Relaxed point defects in KCuTe (P63/mmc)

Each is one defect in a periodic cell, named by the atoms that it adds and removes. Nearby atoms may have rearranged, and its site needn't be the most stable one. Unless it was free, the lattice is the bulk crystal's, which may come from another functional.

K in place of one Te atom (Cu18K19Te17, charge -2, atomic moments summing to 0.5 μB), relaxed in r2SCAN+rVV10:
54
Lattice="0 0 9.8866 13.2715 0 0 6.6358 11.4935 0" pbc="T T T"
K 11.101 3.783 0.035
K 8.799 7.654 0.043
K 6.643 3.839 0.06
K 19.834 11.451 0.07
K 3.066 1.683 1.63
Cu 13.309 2.495 2.139
Te 6.579 1.246 2.323
Te 4.354 5.071 2.331
Cu 8.775 2.516 2.381
Cu 6.547 6.342 2.383
Te 11.028 8.927 2.392
Cu 13.263 10.203 2.38
Te 11.003 1.267 2.486
Te 8.821 5.102 2.463
Cu 11.058 6.378 2.475
Cu 15.46 6.389 2.451
Te 6.601 8.897 2.473
Te 15.47 8.939 2.452
Cu 17.682 10.209 2.492
Te 13.246 5.094 2.575
Cu 8.81 10.276 2.64
Cu 4.711 2.716 3.668
K 0.097 0.104 4.804
K 8.774 0.047 4.855
K 11.033 3.787 4.889
K 4.42 7.584 4.857
K 8.82 7.714 4.9
K 13.229 7.685 4.859
K 2.159 3.741 4.97
K 6.814 3.928 5.046
K 10.984 11.464 4.986
Cu 13.248 5.102 7.319
Te 15.469 6.391 7.275
Cu 11.04 8.92 7.328
Cu 15.495 8.933 7.32
Te 13.284 10.188 7.283
Te 17.695 10.212 7.318
Cu 6.594 1.274 7.44
Cu 11.043 1.267 7.398
Te 8.832 2.538 7.442
Te 13.239 2.54 7.39
Cu 4.396 5.06 7.442
Cu 8.838 5.105 7.424
Te 6.609 6.375 7.417
Te 11.038 6.371 7.409
Cu 6.62 8.928 7.406
Te 8.819 10.194 7.487
Cu 2.169 1.26 7.638
Te 4.363 2.515 7.804
K 11.279 11.167 9.739
K 15.263 4.144 9.782
K 13.292 7.624 9.883
K 17.664 7.7 9.858
K 15.515 11.455 9.861

Cu in place of one Te atom (Cu19K18Te17, charge +1), relaxed in r2SCAN+rVV10:
54
Lattice="0 0 9.8866 13.2715 0 0 6.6358 11.4935 0" pbc="T T T"
Cu 2.211 1.265 2.463
Te 6.605 1.26 2.458
Te 11.094 1.266 2.457
Cu 4.413 2.551 2.469
Cu 8.847 2.553 2.472
Cu 13.288 2.55 2.466
Te 4.396 5.101 2.453
Te 8.856 5.111 2.455
Te 13.303 5.099 2.454
Cu 6.638 6.373 2.471
Cu 11.066 6.377 2.471
Cu 15.484 6.398 2.463
Te 15.488 8.945 2.453
Te 6.647 8.968 2.454
Te 11.055 8.966 2.454
Cu 13.274 10.202 2.471
Cu 17.695 10.207 2.469
Cu 8.852 10.252 2.461
K 0.014 0.005 4.944
K 4.422 0 4.947
K 8.852 0.003 4.946
K 2.214 3.83 4.951
K 6.64 3.833 4.951
K 11.062 3.834 4.951
K 8.852 7.659 4.954
K 13.284 7.673 4.954
K 17.695 7.673 4.951
Cu 2.215 1.276 7.41
Cu 6.639 1.276 7.415
Cu 11.062 1.276 7.415
Te 13.275 2.549 7.398
Te 4.424 2.551 7.396
Te 8.849 2.552 7.397
Cu 4.425 5.108 7.414
Cu 8.851 5.108 7.417
Cu 13.275 5.107 7.416
Te 6.636 6.381 7.398
Te 11.064 6.383 7.398
Te 15.485 6.382 7.394
Cu 6.638 8.938 7.413
Cu 11.062 8.939 7.412
Cu 15.486 8.94 7.418
Te 8.849 10.216 7.399
Te 13.272 10.216 7.398
Te 17.699 10.216 7.399
K 2.214 3.829 9.846
K 6.644 3.832 9.848
K 11.062 3.833 9.85
K 8.853 7.655 9.844
K 13.281 7.672 9.844
K 17.694 7.671 9.847
K 0.008 0.002 9.853
K 4.42 0.005 9.853
K 8.85 0.004 9.856

Cu in place of one Te atom (Cu19K18Te17, charge -1), loosely relaxed in r2SCAN+rVV10:
54
Lattice="0 0 9.8866 13.2715 0 0 6.6358 11.4935 0" pbc="T T T"
K 8.852 0.007 0.012
K 6.612 3.804 0.027
K 11.072 3.806 0.028
K 4.421 7.655 0.009
K 8.845 7.687 0.007
K 13.273 7.657 0.007
K 0.048 0.079 0.092
K 4.411 0.06 0.062
K 2.224 3.707 0.11
Cu 4.347 2.414 2.364
Te 6.698 1.288 2.463
Te 11.027 1.286 2.478
Cu 2.258 1.375 2.473
Cu 8.859 2.571 2.47
Te 4.437 5.096 2.469
Te 8.859 5.142 2.471
Te 13.28 5.061 2.474
Cu 6.624 6.401 2.471
Cu 11.088 6.405 2.47
Cu 15.485 6.374 2.471
Te 15.478 8.925 2.47
Te 6.643 8.984 2.456
Te 11.035 9.002 2.483
Cu 13.284 10.231 2.468
Cu 17.677 10.228 2.473
Cu 8.824 10.345 2.475
Cu 13.378 2.372 2.592
K 4.374 0.1 4.837
K 2.24 3.699 4.828
K 8.848 0.007 4.929
K 13.281 0.033 4.899
K 6.622 3.81 4.904
K 11.08 3.803 4.923
K 4.425 7.657 4.933
K 8.841 7.688 4.936
K 13.277 7.656 4.933
Cu 2.214 1.28 7.415
Cu 6.634 1.281 7.423
Cu 11.064 1.281 7.408
Te 4.423 2.555 7.394
Te 8.847 2.557 7.415
Te 13.276 2.557 7.432
Cu 4.423 5.106 7.423
Cu 8.848 5.11 7.415
Cu 13.276 5.107 7.409
Te 6.637 6.382 7.416
Te 11.058 6.383 7.414
Te 15.485 6.369 7.413
Cu 6.638 8.945 7.408
Cu 11.059 8.945 7.418
Cu 15.482 8.937 7.416
Te 8.85 10.222 7.418
Te 13.264 10.221 7.406
Te 17.699 10.219 7.425

Cu in place of one Te atom (Cu19K18Te17, charge -3), loosely relaxed in r2SCAN+rVV10:
54
Lattice="0 0 9.8866 13.2715 0 0 6.6358 11.4935 0" pbc="T T T"
K 8.854 0.019 0.032
K 4.459 7.692 0.03
K 13.245 7.691 0.024
K 8.853 7.78 0.05
K 4.415 0.059 0.086
K 13.28 0.074 0.086
K 6.611 3.797 0.07
K 11.07 3.792 0.067
K 2.22 3.526 0.229
Cu 8.816 10.469 2.078
Te 4.431 5.12 2.377
Te 13.265 5.095 2.368
Cu 15.475 6.383 2.402
Cu 2.24 1.319 2.506
Te 6.667 1.282 2.477
Te 11.057 1.288 2.506
Cu 8.854 2.55 2.477
Te 8.856 5.133 2.464
Cu 6.609 6.415 2.475
Cu 11.095 6.42 2.475
Te 15.484 8.938 2.458
Cu 13.266 10.219 2.463
Cu 17.7 10.223 2.461
Cu 4.282 2.426 2.607
Te 6.659 8.969 2.56
Te 11.03 8.974 2.561
Cu 13.446 2.394 2.693
K 0.118 0.049 4.845
K 4.293 0.09 4.812
K 8.847 0.005 4.904
K 2.232 3.78 4.853
K 6.556 3.798 4.866
K 11.151 3.799 4.884
K 4.411 7.626 4.911
K 13.283 7.62 4.909
K 8.848 7.664 4.901
Cu 11.06 8.937 7.337
Cu 2.213 1.275 7.432
Cu 6.634 1.281 7.407
Cu 11.064 1.282 7.411
Te 4.43 2.553 7.445
Te 8.846 2.558 7.394
Cu 4.431 5.097 7.408
Cu 8.849 5.108 7.424
Te 6.64 6.38 7.421
Te 11.056 6.375 7.429
Cu 6.654 8.941 7.428
Cu 15.485 8.935 7.415
Te 8.859 10.209 7.352
Te 13.266 10.217 7.389
Te 17.705 10.216 7.396
Te 13.269 2.558 7.467
Cu 13.278 5.1 7.458
Te 15.49 6.368 7.452

Cu in place of one Te atom (Cu19K18Te17, charge -2, atomic moments summing to 0.5 μB), loosely relaxed in r2SCAN+rVV10:
54
Lattice="0 0 9.8866 13.2715 0 0 6.6358 11.4935 0" pbc="T T T"
K 8.854 0.009 0.024
K 11.08 3.794 0.049
K 4.439 7.673 0.025
K 8.846 7.739 0.032
K 13.263 7.668 0.024
K 4.4 0.068 0.088
K 13.3 0.064 0.084
K 6.607 3.797 0.054
K 2.229 3.612 0.183
Cu 8.82 10.424 2.243
Te 4.436 5.112 2.43
Te 13.273 5.085 2.427
Te 6.687 1.281 2.471
Te 11.039 1.281 2.488
Cu 2.246 1.354 2.478
Cu 4.316 2.42 2.526
Cu 8.858 2.558 2.473
Te 8.857 5.137 2.467
Cu 6.619 6.412 2.473
Cu 11.09 6.416 2.477
Cu 15.484 6.38 2.482
Te 15.481 8.932 2.466
Te 6.654 8.978 2.509
Te 11.028 8.988 2.518
Cu 13.272 10.22 2.469
Cu 17.691 10.22 2.466
Cu 13.404 2.384 2.583
K 0.081 0.054 4.849
K 4.328 0.091 4.82
K 2.228 3.74 4.835
K 8.85 0.004 4.912
K 6.584 3.798 4.877
K 11.119 3.795 4.892
K 4.422 7.644 4.919
K 13.275 7.642 4.922
K 8.846 7.688 4.916
Cu 2.215 1.277 7.42
Cu 6.632 1.28 7.418
Cu 11.066 1.279 7.412
Te 4.425 2.557 7.424
Te 8.846 2.555 7.406
Te 13.275 2.553 7.447
Cu 4.424 5.104 7.401
Cu 8.849 5.108 7.419
Cu 13.28 5.098 7.403
Te 6.638 6.379 7.418
Te 11.06 6.376 7.422
Te 15.485 6.371 7.434
Cu 6.643 8.942 7.425
Cu 11.058 8.941 7.437
Cu 15.483 8.938 7.415
Te 8.851 10.216 7.38
Te 13.264 10.219 7.4
Te 17.702 10.216 7.403

Te in place of one Cu atom (Cu35K36Te37, charge +1), relaxed in r2SCAN+rVV10:
108
Lattice="13.2715 0 0 6.6358 11.4935 0 0 0 19.7731" pbc="T T T"
Te 2.621 1.091 2.473
Te 10.66 1.111 2.475
Te 6.642 1.234 2.472
Cu 4.564 2.622 2.47
Cu 8.7 2.633 2.47
Te 13.242 2.591 2.472
Te 4.452 5.126 2.473
Te 8.805 5.135 2.474
Te 13.244 5.509 2.47
Cu 6.625 6.407 2.471
Cu 15.567 6.431 2.471
Cu 10.932 6.464 2.471
Te 6.652 8.934 2.472
Te 15.479 8.944 2.47
Te 11.092 8.952 2.471
Cu 8.869 10.136 2.472
Cu 17.71 10.146 2.471
Cu 13.282 10.207 2.471
K 0.018 0.029 4.968
K 2.22 3.808 4.971
K 6.632 3.832 5.01
K 11.044 3.831 4.989
K 4.431 7.666 5.004
K 8.848 7.673 5.008
K 13.272 7.759 5.092
K 11.147 11.449 5.085
K 15.399 11.449 5.092
Cu 2.211 1.281 7.419
Cu 11.06 1.281 7.418
Te 4.421 2.562 7.446
Te 8.847 2.563 7.449
Te 13.27 2.561 7.425
Cu 4.424 5.111 7.419
Cu 8.846 5.112 7.42
Cu 13.271 5.11 7.416
Te 6.634 6.393 7.432
Te 11.057 6.39 7.443
Te 15.484 6.388 7.431
Cu 6.636 8.943 7.418
Te 8.845 10.224 7.439
Te 17.698 10.224 7.427
Cu 6.635 1.286 7.505
Cu 11.056 8.94 7.505
Cu 15.488 8.939 7.503
Te 13.271 10.223 7.557
K 4.401 0.017 9.931
K 8.875 0.017 9.929
K 13.272 0.007 9.904
K 6.636 3.844 9.912
K 11.064 3.836 9.906
K 15.481 3.836 9.905
K 13.274 7.641 9.93
K 4.431 7.664 9.909
K 8.841 7.663 9.912
Te 2.21 1.28 12.355
Te 6.639 1.279 12.356
Te 11.067 1.28 12.357
Cu 4.424 2.558 12.357
Cu 8.85 2.558 12.357
Cu 13.273 2.557 12.358
Te 4.425 5.109 12.356
Te 8.851 5.108 12.356
Te 13.274 5.104 12.355
Cu 6.637 6.388 12.357
Cu 11.06 6.387 12.357
Cu 15.486 6.387 12.357
Te 6.638 8.941 12.356
Te 11.06 8.939 12.355
Te 15.488 8.939 12.355
Cu 8.847 10.219 12.357
Cu 13.273 10.219 12.357
Cu 17.698 10.219 12.357
K 4.399 0.019 14.782
K 8.876 0.018 14.784
K 13.272 0.008 14.812
K 6.635 3.845 14.803
K 11.064 3.837 14.809
K 15.481 3.837 14.81
K 13.274 7.64 14.784
K 4.43 7.664 14.807
K 8.842 7.665 14.804
Cu 6.635 1.287 17.214
Cu 11.055 8.941 17.214
Cu 15.488 8.94 17.216
Te 13.271 10.224 17.155
Cu 2.211 1.282 17.299
Cu 11.06 1.282 17.3
Te 4.421 2.564 17.275
Te 8.847 2.564 17.27
Te 13.27 2.562 17.294
Cu 4.424 5.112 17.299
Cu 8.845 5.113 17.298
Cu 13.272 5.111 17.302
Te 6.634 6.394 17.287
Te 11.057 6.39 17.277
Te 15.484 6.389 17.289
Cu 6.637 8.945 17.299
Te 8.845 10.226 17.282
Te 17.698 10.226 17.29
K 13.272 7.761 19.624
K 11.149 11.45 19.633
K 15.399 11.45 19.625
K 2.222 3.808 19.748
K 6.632 3.833 19.709
K 11.043 3.829 19.731
K 4.431 7.667 19.714
K 8.847 7.674 19.711
K 0.017 0.03 19.75

One interstitial Cu atom (Cu37K36Te36, charge +1), relaxed in r2SCAN+rVV10:
109
Lattice="13.2715 0 0 6.6358 11.4935 0 0 0 19.7731" pbc="T T T"
Te 2.266 1.315 2.473
Te 6.643 1.251 2.471
Te 11.019 1.304 2.475
Cu 13.273 2.532 2.474
Cu 4.514 2.61 2.471
Cu 8.775 2.607 2.472
Te 4.401 5.125 2.471
Te 8.881 5.123 2.472
Te 13.274 5.093 2.471
Cu 6.641 6.285 2.47
Cu 11.079 6.4 2.471
Cu 15.468 6.397 2.471
Te 6.635 8.865 2.472
Te 15.499 8.948 2.471
Te 11.043 8.951 2.471
Cu 8.825 10.231 2.47
Cu 13.27 10.203 2.471
Cu 17.717 10.227 2.471
Cu 6.64 11.492 2.471
K 6.64 3.833 4.984
K 11.069 3.855 4.992
K 15.478 3.855 4.991
K 8.867 7.662 4.991
K 13.272 7.666 4.963
K 17.678 7.662 4.992
K 11.073 11.483 4.989
K 15.473 11.482 4.991
K 0.001 0.002 5.292
Cu 2.216 1.283 7.427
Cu 6.635 1.279 7.415
Cu 11.055 1.283 7.428
Te 4.424 2.561 7.411
Te 8.844 2.561 7.413
Cu 4.424 5.111 7.413
Cu 8.848 5.111 7.414
Cu 13.271 5.122 7.416
Te 6.635 6.39 7.412
Te 11.058 6.392 7.42
Te 15.482 6.391 7.421
Cu 6.635 8.938 7.43
Cu 11.069 8.936 7.417
Cu 15.474 8.936 7.418
Te 13.27 10.222 7.42
Te 13.27 2.577 7.473
Te 8.862 10.214 7.474
Te 17.679 10.215 7.477
K 0 0.003 9.919
K 4.433 0.006 9.907
K 8.837 0.007 9.908
K 2.221 3.839 9.907
K 6.636 3.833 9.898
K 11.05 3.839 9.908
K 4.423 7.653 9.908
K 8.849 7.654 9.908
K 13.271 7.663 9.901
Te 2.216 1.275 12.357
Te 6.637 1.276 12.357
Te 11.059 1.276 12.357
Cu 4.426 2.555 12.358
Cu 8.847 2.555 12.358
Cu 13.272 2.555 12.358
Te 4.427 5.104 12.357
Te 8.848 5.104 12.357
Te 13.274 5.105 12.357
Cu 6.637 6.384 12.358
Cu 11.06 6.385 12.358
Cu 15.485 6.385 12.358
Te 6.638 8.934 12.356
Te 11.061 8.936 12.357
Te 15.486 8.937 12.356
Cu 8.849 10.217 12.359
Cu 13.272 10.217 12.358
Cu 17.696 10.217 12.359
K 4.433 0.007 14.808
K 8.837 0.007 14.808
K 13.272 0.002 14.796
K 2.221 3.838 14.809
K 6.636 3.833 14.818
K 11.05 3.839 14.808
K 4.423 7.653 14.808
K 8.848 7.653 14.808
K 13.271 7.664 14.816
Te 13.27 2.581 17.245
Te 8.862 10.215 17.245
Te 17.679 10.215 17.241
Cu 2.214 1.283 17.292
Cu 6.636 1.28 17.3
Cu 11.057 1.283 17.29
Te 4.424 2.56 17.309
Te 8.845 2.561 17.307
Cu 4.424 5.11 17.302
Cu 8.847 5.11 17.302
Cu 13.271 5.124 17.299
Te 6.635 6.39 17.308
Te 11.057 6.391 17.298
Te 15.483 6.391 17.297
Cu 6.635 8.938 17.292
Cu 11.069 8.936 17.297
Cu 15.473 8.936 17.297
Te 13.27 10.223 17.3
K 0.001 0.001 19.424
K 6.64 3.832 19.734
K 11.069 3.853 19.727
K 15.478 3.854 19.727
K 8.869 7.662 19.726
K 17.677 7.662 19.724
K 11.072 11.483 19.727
K 15.476 11.483 19.727
K 13.272 7.666 19.753

One Cu vacancy (Cu35K36Te36, charge -1), relaxed in r2SCAN+rVV10:
107
Lattice="13.2715 0 0 6.6358 11.4935 0 0 0 19.7731" pbc="T T T"
K 4.417 0.007 0.044
K 8.859 0.009 0.046
K 6.635 3.827 0.035
K 8.854 7.669 0.035
K 13.272 7.655 0.048
K 17.689 7.669 0.036
K 13.273 0.074 0.094
K 11.109 3.807 0.081
K 15.426 3.8 0.089
Te 2.238 1.266 2.471
Te 6.641 1.282 2.47
Te 11.049 1.28 2.47
Cu 4.422 2.534 2.471
Cu 8.853 2.536 2.471
Te 4.425 5.103 2.47
Te 8.848 5.106 2.47
Te 13.268 5.11 2.47
Cu 6.635 6.391 2.471
Cu 11.079 6.39 2.471
Cu 15.463 6.387 2.471
Te 6.638 8.947 2.469
Te 11.064 8.931 2.47
Te 15.487 8.933 2.47
Cu 8.868 10.231 2.471
Cu 13.273 10.22 2.472
Cu 17.679 10.237 2.471
K 13.272 0.074 4.847
K 4.417 0.007 4.899
K 8.861 0.009 4.896
K 6.636 3.827 4.907
K 11.109 3.806 4.86
K 15.427 3.801 4.853
K 8.855 7.67 4.907
K 13.273 7.654 4.894
K 17.688 7.669 4.906
Cu 2.211 1.281 7.412
Cu 6.635 1.282 7.412
Cu 11.059 1.281 7.412
Te 4.419 2.562 7.411
Te 8.849 2.562 7.412
Te 13.27 2.56 7.439
Cu 4.421 5.111 7.402
Cu 8.849 5.111 7.402
Cu 13.271 5.11 7.412
Te 6.634 6.392 7.415
Te 11.058 6.388 7.412
Te 15.481 6.387 7.411
Cu 6.635 8.945 7.403
Cu 11.057 8.941 7.413
Cu 15.484 8.941 7.413
Te 8.843 10.225 7.413
Te 13.27 10.222 7.419
Te 17.697 10.225 7.414
K 0 0 9.872
K 4.422 0.004 9.871
K 8.85 0.004 9.871
K 2.215 3.835 9.871
K 6.636 3.833 9.869
K 11.058 3.835 9.871
K 8.848 7.665 9.869
K 13.272 7.662 9.87
K 17.695 7.664 9.869
Te 2.214 1.275 12.355
Te 6.638 1.275 12.355
Te 11.062 1.275 12.355
Cu 4.425 2.555 12.358
Cu 8.848 2.555 12.358
Cu 13.272 2.555 12.358
Te 4.426 5.106 12.355
Te 8.849 5.106 12.355
Te 13.273 5.106 12.355
Cu 6.637 6.386 12.358
Cu 11.06 6.386 12.358
Cu 15.484 6.386 12.358
Te 6.638 8.937 12.355
Te 11.062 8.937 12.355
Te 15.485 8.937 12.355
Cu 8.849 10.217 12.358
Cu 13.272 10.217 12.358
Cu 17.696 10.217 12.358
K 0 0 14.842
K 4.421 0.006 14.843
K 8.851 0.005 14.842
K 2.215 3.836 14.843
K 6.635 3.833 14.845
K 11.057 3.836 14.843
K 8.848 7.665 14.844
K 13.272 7.661 14.843
K 17.694 7.665 14.845
Cu 2.211 1.281 17.305
Cu 6.635 1.282 17.302
Cu 11.059 1.281 17.304
Te 4.419 2.563 17.309
Te 8.849 2.563 17.306
Te 13.27 2.56 17.279
Cu 4.421 5.111 17.315
Cu 8.849 5.111 17.315
Cu 13.271 5.11 17.305
Te 6.634 6.391 17.302
Te 11.059 6.388 17.306
Te 15.481 6.387 17.308
Cu 6.635 8.944 17.315
Cu 11.057 8.941 17.301
Cu 15.484 8.941 17.302
Te 8.842 10.224 17.303
Te 13.27 10.222 17.296
Te 17.697 10.225 17.304
